Relaxed structures from a DFT study of these cases:
- an O vacancy with added N near the interface of amorphous SiO2 on amorphous InGaZnO4 (model 2)
- an O vacancy near the interface of amorphous SiO2 on amorphous InGaZnO4 (model 2)

They can include metastable forms and reference structures, such as a clean host or a free molecule. Learned potentials proposed many of the starting structures, and made any amorphous part.

A periodic cell (Ga20In20NO149Si35Zn20, net moment 1 μB), relaxed in r2SCAN:
245
Lattice="11 0 0 0 11 0 0 0 26.7144" pbc="T T T"
In 10.951 8.989 0.034
O 3.457 9.056 0.145
Zn 9.034 1.119 0.229
O 7.009 1.518 0.159
In 8.572 5.96 0.187
O 7.288 4.072 0.455
Zn 10.73 3.469 0.632
O 6.817 7.02 0.738
O 9.747 10.508 1.013
Zn 5.904 0.339 1.114
Ga 2.503 10.503 1.105
Zn 2.654 7.55 1.238
O 6.552 9.515 1.171
O 9.69 7.73 1.26
Zn 2.353 2.52 1.741
O 3.993 6.257 1.672
O 4.178 0.088 1.801
O 9.511 2.382 1.782
O 1.394 9.152 1.815
O 1.021 4.044 2.021
O 9.124 5.303 2.145
O 1.587 0.834 2.155
In 8.453 9.225 2.25
Zn 10.728 6.571 2.406
Zn 10.543 0.71 2.466
In 7.886 3.456 2.548
In 5.758 6.694 2.558
O 3.573 3.332 2.91
O 1.516 6.824 2.953
In 2.876 5.24 3.175
O 6.585 1.974 3.281
Ga 4.545 10.274 3.449
O 7.493 7.642 3.478
O 8.914 10.807 3.538
O 6.756 5.071 3.622
Ga 1.626 8.592 3.644
O 3.524 8.768 3.711
In 0.056 3.612 3.806
O 6.327 10.208 3.843
Ga 8.5 5.972 3.871
Zn 4.81 2.389 4.012
Zn 1.897 0.825 4.276
O 0.143 1.637 4.258
Ga 7.347 0.684 4.424
O 9.136 4.066 4.417
O 4.452 6.277 4.397
O 10.082 6.741 4.436
O 3.839 0.636 4.49
O 0.899 10.011 4.622
O 1.546 4.641 5.071
Zn 6.877 8.693 5.133
Zn 10.058 0.082 5.158
Ga 5.726 5.153 5.316
Ga 3.718 7.717 5.453
O 8.613 1.355 5.639
O 4.554 3.657 5.562
O 1.792 7.783 5.55
O 5.015 9.009 5.994
Ga 2.762 3.62 6.13
In 0.256 6.333 6.131
O 6.652 6.74 6.117
O 8.313 9.583 6.109
O 6.158 0.995 6.231
O 2.352 1.805 6.281
In 9.028 3.251 6.419
O 7.029 4.233 6.402
In 4.297 0.077 6.505
Ga 1.079 9.485 6.468
O 10.969 10.975 6.933
O 3.977 6.654 7.02
O 9.546 5.315 7.121
Zn 7.844 0.393 7.284
Zn 6.145 2.7 7.271
Ga 7.729 5.8 7.32
O 2.676 9.902 7.266
Ga 0.881 1.486 7.413
O 10.883 3.025 7.419
O 10.865 8.321 7.448
Zn 5.558 7.738 7.498
Ga 9.046 8.846 7.588
O 2.808 4.111 7.891
O 8.038 2.275 8.129
O 1.065 6.093 8.183
Ga 2.968 5.948 8.359
O 8.196 7.407 8.358
O 4.422 0.619 8.584
Zn 10.997 4.505 8.677
O 8.36 10.133 8.791
Zn 3.334 2.499 8.86
O 5.396 3.068 9.002
O 1.66 1.431 9.085
O 7.18 5.249 9.064
O 5.407 8.724 9.065
Ga 0.656 7.818 9.228
In 3.537 9.717 9.168
O 2.567 7.752 9.544
Ga 8.595 2.7 9.81
O 4.151 5.752 9.814
Ga 8.705 6.176 9.814
Ga 5.643 4.65 9.915
O 0.488 9.572 10.039
Zn 9.825 10.58 10.021
O 9.485 4.386 10.146
O 9.958 1.512 10.169
O 10.325 7.061 10.235
In 7.031 8.951 10.298
In 5.269 1.341 10.424
Ga 0.692 1.999 10.516
O 3.678 2.637 10.843
O 1.044 3.82 10.825
O 7.346 2.153 11.095
Ga 3.692 7.09 11.128
O 3.49 10.596 11.056
O 7.878 7.125 11.18
O 6.092 10.625 11.314
O 8.729 9.741 11.526
Ga 2.744 3.926 11.654
O 5.896 4.747 11.746
In 1.566 10.119 11.736
Zn 10.584 4.684 11.902
O 5.298 7.867 11.87
O 0.911 1.106 12.094
O 2.981 5.696 12.241
In 9.662 7.949 12.245
O 2.704 8.275 12.279
In 7.634 0.402 12.439
Zn 6.914 3.392 12.658
In 6.686 6.418 12.771
In 4.4 9.653 12.754
O 10.784 6.305 12.851
Zn 1.467 7.057 13.182
O 0.306 9.067 13.305
O 2.606 3.425 13.426
O 6.189 1.838 13.48
O 8.079 4.735 13.509
O 10.337 3.455 13.58
O 8.17 7.584 13.831
O 2.443 10.504 13.794
O 8.99 0.735 13.85
In 0.961 2.109 13.881
O 5.612 10.477 14.194
In 3.468 5.089 14.267
O 5.289 6.223 14.417
Si 9.175 4.093 14.548
Si 1.142 9.866 14.484
Si 5.619 0.996 14.754
O 0.173 0.081 15.001
O 2.184 6.518 15.098
Si 9.53 10.996 15.148
O 4.159 1.543 15.219
O 8.971 9.508 15.338
O 8.299 3.04 15.424
Si 8.186 8.11 15.36
O 4.044 8.253 15.612
O 1.645 2.494 15.726
O 9.869 5.015 15.706
Si 5.31 7.245 15.712
O 6.624 8.138 15.819
O 1.45 8.932 15.759
O 6.598 1.167 16.051
Si 3.171 2.421 16.128
Si 2.539 7.788 16.065
O 3.896 3.989 16.16
O 9.192 0.804 16.497
Si 7.987 1.875 16.494
O 8.914 7.241 16.494
Si 9.444 5.829 17.043
O 5.082 6.237 16.963
Si 4.658 4.756 17.433
O 3.176 1.942 17.657
O 2.577 7.563 17.651
O 5.941 3.929 17.874
O 8.284 5.082 17.895
O 7.98 2.446 18.006
O 10.65 6.112 18.084
O 0.754 0.773 18.412
Si 7.429 3.866 18.516
O 3.642 4.827 18.661
Si 2.027 1.762 18.774
O 1.402 3.179 19.239
Si 2.581 7.926 19.229
O 9.927 9.736 19.228
O 2.986 9.454 19.54
Si 10.854 0.043 19.567
Si 10.87 6.511 19.649
O 1.13 7.507 19.783
O 2.914 1.093 19.954
O 3.65 7.032 20.031
O 7.399 3.928 20.132
Si 3.785 5.439 20.163
O 9.868 1.094 20.337
O 9.64 7.367 20.265
O 0.109 5.122 20.478
Si 9.29 8.932 20.549
Si 1.246 3.967 20.644
Si 2.561 10.643 20.569
O 0.962 10.572 20.67
O 5.24 5.221 20.767
O 7.682 9.032 20.823
O 2.635 4.722 21.032
Si 6.49 4.434 21.376
Si 9.375 0.513 21.785
O 0.966 2.833 21.764
O 9.815 9.916 21.785
O 7.764 0.44 21.962
O 3.185 10.598 22.03
O 5.899 3.199 22.229
O 5.608 9.848 22.202
Si 7.216 9.889 22.153
O 7.299 5.458 22.326
O 10.044 1.44 22.927
O 9.104 7.493 22.89
Si 4.443 10.598 23.021
Si 0.456 2.208 23.158
Si 8.478 6.06 23.231
O 9.601 4.913 23.403
O 5.009 1.052 23.465
Si 5.364 2.609 23.62
O 7.731 9.403 23.594
O 1.388 1.179 24.018
O 3.983 3.311 24.17
O 0.451 3.423 24.209
O 0.93 5.945 24.293
Si 8.733 8.383 24.43
O 3.925 9.871 24.357
Si 10.772 4.835 24.511
O 6.519 2.943 24.733
O 3.182 7.335 24.818
N 8.178 6.633 24.867
O 10.269 8.7 24.851
Si 2.041 6.336 25.407
Si 3.974 8.641 25.391
Si 1.211 1.243 25.646
O 5.537 8.271 25.553
Si 3.483 3.487 25.702
O 2.771 4.921 25.893
O 8.05 8.902 25.942
O 10.216 4.825 26.047
O 10.793 1.805 26.195
O 2.406 2.321 26.238
O 1.497 10.774 26.249
Si 6.415 2.979 26.36
O 1.291 7.073 26.631
Si 6.697 8.447 26.645
O 4.797 3.185 26.651

A periodic cell (Ga20In20NO149Si35Zn20, net moment 1 μB), relaxed in r2SCAN:
245
Lattice="11 0 0 0 11 0 0 0 26.7144" pbc="T T T"
In 8.385 5.791 0.107
In 10.978 9.045 0.077
Zn 9.007 1.163 0.242
O 6.967 1.458 0.154
O 3.496 9.066 0.154
Zn 10.722 3.507 0.63
O 7.216 3.956 0.577
O 6.7 6.958 0.788
O 6.81 9.528 0.887
Zn 5.881 0.196 1.007
O 9.733 10.554 1.004
Ga 2.526 10.529 1.114
Zn 2.645 7.568 1.244
O 9.707 7.817 1.292
Zn 2.349 2.554 1.732
O 3.937 6.246 1.695
O 4.211 0.054 1.805
O 9.524 2.411 1.798
O 1.423 9.183 1.822
O 1.011 4.074 2.029
O 9.062 5.339 2.105
O 1.61 0.858 2.164
In 8.468 9.237 2.275
Zn 10.683 6.57 2.36
Zn 10.548 0.732 2.458
In 7.881 3.442 2.604
In 5.697 6.667 2.607
O 1.465 6.839 2.944
O 3.526 3.333 2.968
In 2.817 5.247 3.19
O 6.585 2.001 3.366
O 7.454 7.651 3.473
Ga 4.544 10.265 3.472
O 8.919 10.823 3.55
Ga 1.609 8.593 3.645
O 6.735 5.075 3.654
O 3.515 8.757 3.711
In 0.044 3.615 3.805
Ga 8.471 5.996 3.846
O 6.346 10.193 3.757
Zn 4.802 2.4 4.027
Zn 1.901 0.836 4.272
O 0.144 1.643 4.257
Ga 7.342 0.671 4.438
O 9.13 4.077 4.411
O 4.417 6.26 4.422
O 10.049 6.747 4.434
O 3.841 0.631 4.496
O 0.899 10.02 4.623
O 1.525 4.647 5.082
Zn 6.866 8.688 5.122
Zn 10.067 0.1 5.158
Ga 5.711 5.146 5.337
Ga 3.699 7.72 5.459
O 1.773 7.783 5.548
O 4.55 3.647 5.603
O 8.614 1.353 5.654
O 5.011 9.018 5.967
Ga 2.747 3.623 6.136
In 0.228 6.339 6.125
O 6.629 6.735 6.131
O 8.288 9.579 6.106
O 6.158 0.968 6.232
O 2.344 1.805 6.284
In 9.016 3.253 6.419
O 7.024 4.228 6.412
In 4.284 0.081 6.514
Ga 1.069 9.485 6.466
O 10.964 10.975 6.937
O 3.957 6.677 7.032
O 9.534 5.314 7.128
Zn 7.842 0.394 7.292
Zn 6.131 2.691 7.264
Ga 7.716 5.798 7.327
O 2.671 9.889 7.262
Ga 0.871 1.488 7.415
O 10.871 3.025 7.419
O 10.848 8.323 7.443
Zn 5.55 7.75 7.492
Ga 9.03 8.843 7.581
O 2.784 4.117 7.898
O 8.024 2.275 8.134
O 1.048 6.101 8.181
Ga 2.951 5.955 8.363
O 8.184 7.407 8.361
O 4.404 0.623 8.584
Zn 10.984 4.51 8.671
O 8.353 10.13 8.788
Zn 3.321 2.505 8.861
O 5.383 3.068 8.999
O 1.649 1.433 9.088
O 7.172 5.247 9.071
O 5.398 8.738 9.056
Ga 0.642 7.818 9.223
In 3.522 9.717 9.169
O 2.555 7.75 9.545
Ga 8.584 2.704 9.811
O 4.144 5.753 9.812
Ga 8.696 6.176 9.816
Ga 5.633 4.648 9.918
O 0.481 9.576 10.03
Zn 9.816 10.58 10.017
O 9.943 1.512 10.172
O 9.476 4.388 10.15
O 10.314 7.067 10.237
In 7.021 8.952 10.293
In 5.26 1.346 10.421
Ga 0.677 1.999 10.516
O 3.669 2.638 10.843
O 1.029 3.818 10.831
O 7.336 2.162 11.098
Ga 3.681 7.088 11.125
O 3.477 10.597 11.054
O 7.866 7.128 11.178
O 6.082 10.629 11.305
O 8.718 9.743 11.521
Ga 2.729 3.921 11.654
O 5.887 4.744 11.75
In 1.553 10.12 11.731
Zn 10.569 4.685 11.907
O 5.286 7.868 11.861
O 0.898 1.106 12.096
O 2.966 5.692 12.234
In 9.647 7.952 12.244
O 2.692 8.272 12.273
In 7.624 0.406 12.43
Zn 6.912 3.396 12.668
In 4.386 9.65 12.748
In 6.674 6.42 12.766
O 10.765 6.307 12.855
Zn 1.453 7.053 13.168
O 0.294 9.07 13.295
O 2.593 3.421 13.426
O 6.178 1.837 13.477
O 8.071 4.744 13.524
O 10.335 3.474 13.601
O 8.983 0.731 13.841
O 8.154 7.585 13.828
O 2.438 10.498 13.79
In 0.946 2.11 13.883
O 5.595 10.475 14.184
In 3.458 5.09 14.255
O 5.273 6.229 14.408
Si 1.134 9.863 14.475
Si 9.168 4.107 14.568
Si 5.607 0.992 14.748
O 0.167 0.079 14.991
O 2.164 6.513 15.081
Si 9.525 10.99 15.136
O 4.154 1.544 15.225
O 8.968 9.501 15.331
O 8.292 3.034 15.418
Si 8.162 8.114 15.355
O 4.022 8.248 15.609
O 1.633 2.476 15.73
O 9.846 5.022 15.748
Si 5.294 7.247 15.704
O 6.597 8.158 15.802
O 1.43 8.926 15.751
O 6.597 1.147 16.037
Si 3.16 2.422 16.126
O 3.869 3.998 16.144
Si 2.517 7.779 16.05
O 9.191 0.795 16.487
Si 7.983 1.861 16.479
O 8.861 7.242 16.505
O 5.086 6.234 16.953
Si 9.392 5.84 17.077
Si 4.646 4.753 17.416
O 2.548 7.536 17.633
O 3.174 1.966 17.664
O 5.914 3.891 17.831
O 8.23 5.072 17.902
O 7.972 2.423 17.99
O 10.55 6.172 18.16
O 0.755 0.79 18.402
Si 7.391 3.83 18.499
O 3.636 4.836 18.647
Si 2.023 1.783 18.778
Si 2.574 7.93 19.203
O 1.396 3.196 19.252
O 9.876 9.784 19.255
O 2.993 9.464 19.479
Si 10.861 0.065 19.56
Si 10.851 6.554 19.714
O 1.124 7.54 19.778
O 2.898 1.097 19.96
O 3.644 7.048 20.011
O 7.345 3.843 20.106
Si 3.796 5.456 20.145
O 9.926 1.149 20.343
O 9.683 7.436 20.436
O 0.124 5.155 20.509
Si 2.563 10.627 20.535
Si 9.289 9.003 20.601
O 0.964 10.531 20.634
Si 1.258 3.996 20.655
O 5.258 5.246 20.725
O 2.654 4.742 21.027
O 7.696 9.069 20.958
Si 6.503 4.456 21.349
Si 9.393 0.607 21.786
O 0.989 2.865 21.78
O 9.82 9.994 21.832
O 7.77 0.56 21.883
O 3.195 10.533 21.99
O 7.409 5.492 22.162
Si 7.235 10.037 22.211
O 5.892 3.282 22.273
O 5.644 9.904 22.309
O 10.035 1.534 22.938
Si 4.407 10.643 23.031
Si 0.464 2.272 23.18
O 8.823 7.435 23.342
O 4.906 1.131 23.407
O 9.599 4.973 23.43
Si 8.271 5.912 23.463
Si 5.32 2.667 23.634
O 7.832 9.753 23.701
O 1.376 1.221 24.031
O 3.952 3.385 24.189
O 0.483 3.495 24.221
O 0.913 6.028 24.288
Si 8.855 8.688 24.381
O 3.887 9.943 24.381
Si 10.772 4.896 24.522
O 6.469 2.878 24.774
O 3.186 7.382 24.803
N 7.425 5.707 24.933
O 10.285 9.193 24.854
Si 2.035 6.399 25.396
Si 3.977 8.684 25.381
O 5.556 8.341 25.472
Si 1.193 1.279 25.659
Si 3.448 3.544 25.718
O 8.119 8.176 25.762
O 2.74 4.983 25.91
O 10.246 4.894 26.07
O 10.769 1.839 26.192
O 2.363 2.382 26.251
O 1.522 10.822 26.27
Si 6.351 2.926 26.399
O 1.282 7.167 26.603
Si 6.718 8.276 26.561
O 4.74 3.187 26.676

A periodic cell (Ga20In20NO149Si35Zn20, charge +1), relaxed in r2SCAN:
245
Lattice="11 0 0 0 11 0 0 0 26.7144" pbc="T T T"
O 6.944 1.542 0.139
In 10.936 9.015 0.08
Zn 8.955 1.126 0.176
O 3.413 9.033 0.151
In 8.379 6.095 0.367
Zn 10.611 3.437 0.51
O 7.131 4.094 0.583
O 6.543 7.027 0.759
O 6.77 9.621 0.832
Zn 5.837 0.317 1.025
O 9.675 10.529 0.97
Ga 2.47 10.505 1.111
Zn 2.579 7.53 1.257
O 9.599 7.791 1.3
O 9.423 2.395 1.7
Zn 2.232 2.558 1.687
O 3.891 6.222 1.71
O 4.169 0.03 1.785
O 1.355 9.152 1.82
O 0.868 4.045 1.877
O 1.552 0.836 2.131
O 9.078 5.328 2.168
In 8.368 9.3 2.295
Zn 10.495 0.743 2.433
Zn 10.632 6.647 2.482
In 7.82 3.449 2.575
In 5.631 6.691 2.645
O 3.38 3.305 2.974
O 1.442 6.836 2.964
In 2.806 5.254 3.246
O 6.523 1.999 3.331
O 7.42 7.652 3.447
Ga 4.53 10.268 3.462
O 8.898 10.87 3.536
In 0.001 3.651 3.738
O 6.695 5.084 3.654
Ga 1.601 8.604 3.665
O 3.505 8.754 3.691
O 6.346 10.203 3.723
Ga 8.421 5.974 3.923
Zn 4.734 2.414 3.996
O 0.112 1.679 4.198
Zn 1.873 0.868 4.267
O 9.087 4.069 4.402
O 4.389 6.277 4.438
O 3.822 0.631 4.484
Ga 7.299 0.709 4.46
O 9.998 6.767 4.464
O 0.888 10.041 4.624
Zn 10.056 0.136 5.148
O 1.476 4.654 5.055
Zn 6.859 8.7 5.128
Ga 5.677 5.146 5.361
O 4.487 3.671 5.548
Ga 3.68 7.742 5.482
O 1.757 7.793 5.547
O 8.604 1.382 5.648
O 5.005 9.034 5.95
Ga 2.7 3.629 6.13
O 6.629 6.742 6.11
O 8.29 9.585 6.095
O 6.158 0.972 6.213
In 0.2 6.353 6.164
O 2.305 1.811 6.255
In 9.03 3.276 6.436
O 6.988 4.229 6.418
In 4.271 0.097 6.512
Ga 1.053 9.51 6.475
O 10.949 0.002 6.928
O 3.969 6.687 7.035
O 9.505 5.329 7.091
Zn 7.867 0.401 7.295
Zn 6.162 2.674 7.298
Ga 7.699 5.804 7.332
O 2.669 9.889 7.256
Ga 0.861 1.505 7.431
O 10.883 3.058 7.445
O 10.844 8.336 7.445
Zn 5.559 7.771 7.492
Ga 9.018 8.846 7.584
O 2.775 4.132 7.889
O 8.042 2.281 8.134
O 1.049 6.108 8.193
Ga 2.959 5.975 8.373
O 8.168 7.411 8.358
O 4.406 0.638 8.575
Zn 0.089 4.476 8.773
O 8.361 10.139 8.785
Zn 3.334 2.529 8.867
O 5.386 3.072 9.009
O 5.403 8.765 9.048
O 1.665 1.447 9.086
O 7.183 5.241 9.075
Ga 0.651 7.836 9.238
In 3.518 9.734 9.177
O 2.566 7.755 9.543
Ga 8.605 2.709 9.818
O 4.155 5.759 9.815
Ga 8.705 6.178 9.82
Ga 5.645 4.652 9.931
O 0.509 9.595 10.035
Zn 9.825 10.575 10.022
O 9.966 1.513 10.165
O 9.489 4.394 10.164
O 10.31 7.091 10.232
In 7.011 8.945 10.317
In 5.255 1.346 10.438
Ga 0.699 1.991 10.531
O 3.67 2.655 10.848
O 1.035 3.833 10.798
O 7.353 2.164 11.092
Ga 3.7 7.099 11.135
O 3.488 10.617 11.062
O 7.876 7.122 11.189
O 6.094 10.638 11.314
O 8.728 9.74 11.52
Ga 2.733 3.945 11.657
O 5.909 4.751 11.759
In 1.565 10.127 11.76
Zn 10.569 4.672 11.936
O 5.31 7.884 11.857
O 0.914 1.118 12.116
O 2.988 5.709 12.243
In 9.658 7.953 12.258
O 2.713 8.287 12.279
In 7.649 0.409 12.434
Zn 6.947 3.405 12.665
O 10.792 6.311 12.843
In 6.688 6.424 12.789
In 4.403 9.665 12.763
Zn 1.471 7.069 13.188
O 0.313 9.068 13.322
O 2.571 3.452 13.425
O 6.249 1.839 13.48
O 10.337 3.461 13.616
O 8.081 4.738 13.566
O 8.174 7.585 13.843
O 2.447 10.501 13.816
O 8.985 0.692 13.878
In 0.957 2.111 13.915
O 5.621 10.49 14.191
In 3.463 5.097 14.278
O 5.274 6.248 14.419
Si 1.146 9.864 14.51
Si 9.184 4.099 14.602
Si 5.647 1.01 14.746
O 0.18 0.085 15.023
O 4.184 1.597 15.139
O 2.173 6.521 15.101
Si 9.535 10.968 15.177
Si 8.172 8.102 15.377
O 9.028 9.46 15.382
O 8.338 3.034 15.49
O 4.025 8.261 15.635
O 1.679 2.525 15.742
Si 5.304 7.27 15.715
O 9.888 5.027 15.756
O 6.599 8.194 15.787
O 1.44 8.929 15.789
O 6.595 1.179 16.068
Si 3.217 2.434 16.103
Si 2.527 7.779 16.084
O 3.932 4.005 16.18
O 9.18 0.764 16.529
Si 7.993 1.856 16.538
O 8.792 7.184 16.536
O 5.117 6.258 16.97
Si 9.452 5.834 17.097
Si 4.737 4.763 17.436
O 3.256 1.862 17.597
O 2.579 7.514 17.667
O 6.045 3.951 17.826
O 8.407 5.019 18.029
O 7.992 2.392 18.067
O 10.646 6.252 18.111
O 0.802 0.728 18.364
Si 7.476 3.827 18.577
Si 2.085 1.721 18.694
O 3.794 4.788 18.721
O 1.493 3.168 19.113
Si 2.63 7.893 19.241
O 9.95 9.701 19.242
Si 10.909 0.008 19.527
O 3.058 9.423 19.523
Si 10.92 6.527 19.691
O 1.185 7.515 19.839
O 2.955 1.072 19.895
O 3.701 7.004 20.046
O 7.372 3.885 20.197
Si 3.878 5.419 20.217
O 9.928 1.073 20.284
O 0.203 5.079 20.394
O 9.731 7.367 20.447
Si 1.333 3.916 20.538
Si 2.618 10.629 20.519
Si 9.332 8.941 20.585
O 1.016 10.536 20.633
O 5.299 5.262 20.933
O 7.732 9.021 20.946
O 2.697 4.664 21.02
Si 6.496 4.344 21.484
O 1.059 2.702 21.595
Si 9.424 0.546 21.74
O 9.859 9.938 21.814
O 7.804 0.507 21.882
O 3.261 10.639 21.973
O 5.811 3.079 22.226
Si 7.258 9.985 22.201
O 5.665 9.864 22.343
O 7.338 5.164 22.6
O 10.104 1.49 22.863
O 9.912 4.984 22.905
Si 0.588 2.133 23.025
Si 4.424 10.606 23.063
O 8.645 7.329 23.314
Si 8.577 5.73 23.461
O 4.979 1.025 23.619
Si 5.306 2.599 23.668
O 7.865 9.697 23.691
O 1.405 1.085 23.972
O 0.755 3.43 23.984
Si 10.936 4.775 24.125
O 3.914 3.314 24.172
O 0.942 6.003 24.267
O 3.75 9.859 24.321
Si 8.799 8.565 24.37
O 6.444 3.014 24.774
O 3.17 7.296 24.866
O 10.25 8.975 24.858
N 8.847 5.471 25.183
O 9.947 4.458 25.445
Si 2.009 6.326 25.441
O 5.486 8.395 25.428
Si 3.89 8.661 25.375
Si 1.166 1.202 25.592
Si 3.405 3.465 25.699
O 7.999 8.101 25.743
O 2.674 4.89 25.92
O 10.736 1.817 26.062
O 2.335 2.287 26.209
O 1.436 10.757 26.259
Si 6.327 3.015 26.404
Si 6.615 8.361 26.54
O 1.202 7.062 26.63
O 4.697 3.166 26.672

A periodic cell (Ga20In20NO149Si35Zn20, charge +1), relaxed in r2SCAN:
245
Lattice="11 0 0 0 11 0 0 0 26.7144" pbc="T T T"
O 3.491 9.056 0.118
In 10.983 9.053 0.079
O 6.973 1.492 0.241
In 8.525 5.877 0.247
Zn 9.019 1.167 0.281
O 7.259 4.006 0.583
O 6.708 6.892 0.678
Zn 10.782 3.44 0.77
O 6.783 9.486 0.83
Zn 5.896 0.188 1.036
O 9.721 10.522 1.006
Ga 2.53 10.522 1.11
Zn 2.648 7.566 1.239
O 9.659 7.745 1.22
O 3.943 6.242 1.67
O 4.213 0.028 1.802
O 9.52 2.369 1.842
Zn 2.411 2.515 1.823
O 1.413 9.177 1.808
O 1.065 4.031 2.125
O 1.614 0.841 2.168
O 9.116 5.307 2.194
In 8.433 9.228 2.264
Zn 10.669 6.609 2.44
Zn 10.552 0.699 2.506
In 7.889 3.425 2.632
In 5.718 6.615 2.569
O 3.639 3.363 2.938
O 1.477 6.842 2.928
In 2.828 5.238 3.194
O 6.603 1.981 3.384
O 7.456 7.622 3.423
Ga 4.558 10.248 3.479
O 8.938 10.79 3.551
O 6.748 5.056 3.659
Ga 1.627 8.587 3.653
O 3.524 8.743 3.692
O 6.373 10.178 3.712
In 0.066 3.601 3.899
Ga 8.475 5.965 3.914
Zn 4.828 2.389 4.064
Zn 1.91 0.815 4.323
O 0.153 1.615 4.277
O 4.433 6.248 4.402
O 3.86 0.617 4.501
Ga 7.357 0.653 4.458
O 9.138 4.064 4.457
O 10.046 6.766 4.461
O 0.911 10.005 4.627
O 1.554 4.653 5.1
Zn 6.888 8.666 5.104
Zn 10.062 0.058 5.187
Ga 5.71 5.141 5.349
Ga 3.716 7.702 5.451
O 1.793 7.768 5.544
O 4.557 3.638 5.622
O 8.634 1.339 5.667
O 5.033 9.005 5.934
O 6.663 6.732 6.101
O 8.316 9.559 6.082
O 6.179 0.951 6.224
Ga 2.759 3.619 6.163
In 0.23 6.345 6.164
O 2.344 1.801 6.276
O 7.024 4.224 6.42
In 4.311 0.059 6.523
In 9.024 3.242 6.462
Ga 1.09 9.471 6.476
O 10.987 10.958 6.947
O 3.996 6.65 7.017
O 9.541 5.311 7.13
Zn 7.856 0.391 7.311
Zn 6.136 2.684 7.275
Ga 7.727 5.793 7.329
O 2.7 9.867 7.257
Ga 0.882 1.479 7.425
O 10.895 3.026 7.431
O 10.863 8.309 7.44
Zn 5.575 7.75 7.479
Ga 9.039 8.832 7.576
O 2.791 4.113 7.92
O 8.027 2.268 8.147
O 1.071 6.095 8.194
Ga 2.978 5.96 8.365
O 8.186 7.402 8.357
O 4.421 0.621 8.582
Zn 0.059 4.479 8.728
O 8.369 10.123 8.777
Zn 3.337 2.497 8.875
O 5.393 3.062 9.009
O 5.42 8.752 9.031
O 1.668 1.42 9.09
O 7.189 5.236 9.071
Ga 0.661 7.813 9.234
In 3.538 9.716 9.177
O 2.577 7.746 9.538
Ga 8.597 2.699 9.826
O 4.173 5.76 9.807
Ga 8.713 6.166 9.815
Ga 5.651 4.643 9.923
O 0.501 9.571 10.028
Zn 9.828 10.567 10.017
O 9.959 1.502 10.159
O 9.49 4.379 10.158
O 10.324 7.063 10.234
In 7.024 8.938 10.3
In 5.271 1.34 10.434
Ga 0.69 1.984 10.518
O 1.037 3.815 10.803
O 3.676 2.629 10.852
O 7.348 2.153 11.105
Ga 3.699 7.083 11.125
O 3.491 10.598 11.056
O 7.88 7.117 11.177
O 6.093 10.62 11.308
O 8.728 9.735 11.517
Ga 2.733 3.916 11.651
In 1.566 10.117 11.736
O 5.896 4.738 11.755
Zn 10.575 4.674 11.912
O 5.306 7.869 11.85
O 0.907 1.103 12.099
O 2.976 5.688 12.224
In 9.657 7.945 12.244
O 2.709 8.269 12.272
In 7.635 0.395 12.435
Zn 6.917 3.388 12.674
In 6.687 6.413 12.768
In 4.4 9.647 12.751
O 10.779 6.3 12.85
Zn 1.463 7.054 13.165
O 0.305 9.064 13.295
O 2.585 3.425 13.424
O 6.184 1.828 13.479
O 8.078 4.738 13.525
O 10.34 3.463 13.599
O 8.987 0.735 13.849
O 8.164 7.583 13.829
O 2.446 10.493 13.792
In 0.952 2.103 13.89
In 3.465 5.09 14.248
O 5.61 10.466 14.189
O 5.278 6.233 14.406
Si 1.141 9.859 14.477
Si 9.175 4.1 14.564
Si 5.618 0.983 14.751
O 0.174 0.077 14.991
O 2.175 6.512 15.081
Si 9.532 10.99 15.14
O 4.161 1.53 15.226
O 8.974 9.502 15.334
O 8.3 3.037 15.429
Si 8.172 8.114 15.355
O 4.03 8.251 15.619
O 1.644 2.472 15.736
O 9.86 5.019 15.738
Si 5.302 7.248 15.704
O 6.609 8.151 15.808
O 1.435 8.925 15.755
O 6.604 1.147 16.044
Si 2.523 7.779 16.05
Si 3.174 2.418 16.123
O 3.891 3.99 16.135
O 9.2 0.795 16.495
Si 7.989 1.859 16.483
O 8.88 7.245 16.504
O 5.091 6.232 16.954
Si 9.408 5.838 17.061
Si 4.648 4.752 17.41
O 2.545 7.536 17.636
O 3.189 1.977 17.668
O 5.913 3.904 17.867
O 8.245 5.076 17.897
O 7.972 2.425 17.997
O 10.571 6.158 18.148
O 0.764 0.784 18.368
Si 7.405 3.84 18.492
O 3.62 4.834 18.631
Si 2.022 1.785 18.759
O 1.372 3.192 19.236
Si 2.573 7.928 19.202
O 9.868 9.78 19.212
Si 10.857 0.061 19.512
O 2.988 9.46 19.491
Si 10.849 6.548 19.698
O 1.129 7.521 19.791
O 2.878 1.101 19.959
O 3.65 7.045 20.009
O 7.377 3.878 20.112
Si 3.768 5.451 20.125
O 9.919 1.15 20.291
O 9.671 7.432 20.408
O 0.084 5.148 20.523
Si 9.273 9.002 20.549
Si 2.541 10.63 20.529
Si 1.233 3.991 20.634
O 0.941 10.527 20.608
O 5.219 5.209 20.73
O 7.676 9.062 20.909
O 2.621 4.749 21.009
Si 6.498 4.474 21.323
Si 9.373 0.604 21.722
O 7.748 0.572 21.802
O 0.972 2.864 21.768
O 9.789 9.992 21.79
O 3.152 10.543 21.999
O 7.383 5.625 22.076
Si 7.207 10.057 22.136
O 5.617 9.922 22.244
O 5.995 3.348 22.346
O 10.008 1.506 22.896
Si 4.398 10.668 22.995
Si 0.413 2.271 23.15
O 8.902 7.534 23.241
O 4.907 1.162 23.334
Si 8.188 6.122 23.341
O 7.795 9.781 23.641
Si 5.351 2.672 23.653
O 9.251 4.952 23.907
O 1.357 1.299 24.043
O 0.283 3.538 24.128
O 3.991 3.412 24.197
O 0.786 6.048 24.316
Si 8.854 8.778 24.342
O 3.939 9.973 24.372
Si 10.73 4.893 24.708
O 3.109 7.427 24.717
O 6.472 2.813 24.822
N 7.911 5.46 24.871
O 10.267 9.267 24.855
Si 3.953 8.686 25.338
Si 1.994 6.436 25.36
O 5.513 8.234 25.417
Si 1.209 1.314 25.676
Si 3.466 3.582 25.722
O 8.077 8.166 25.653
O 2.713 5.017 25.836
O 10.786 1.87 26.217
O 2.378 2.423 26.244
O 10.345 4.892 26.264
O 1.54 10.847 26.258
Si 6.373 2.955 26.443
Si 6.695 8.249 26.495
O 1.275 7.204 26.581
O 4.76 3.275 26.691
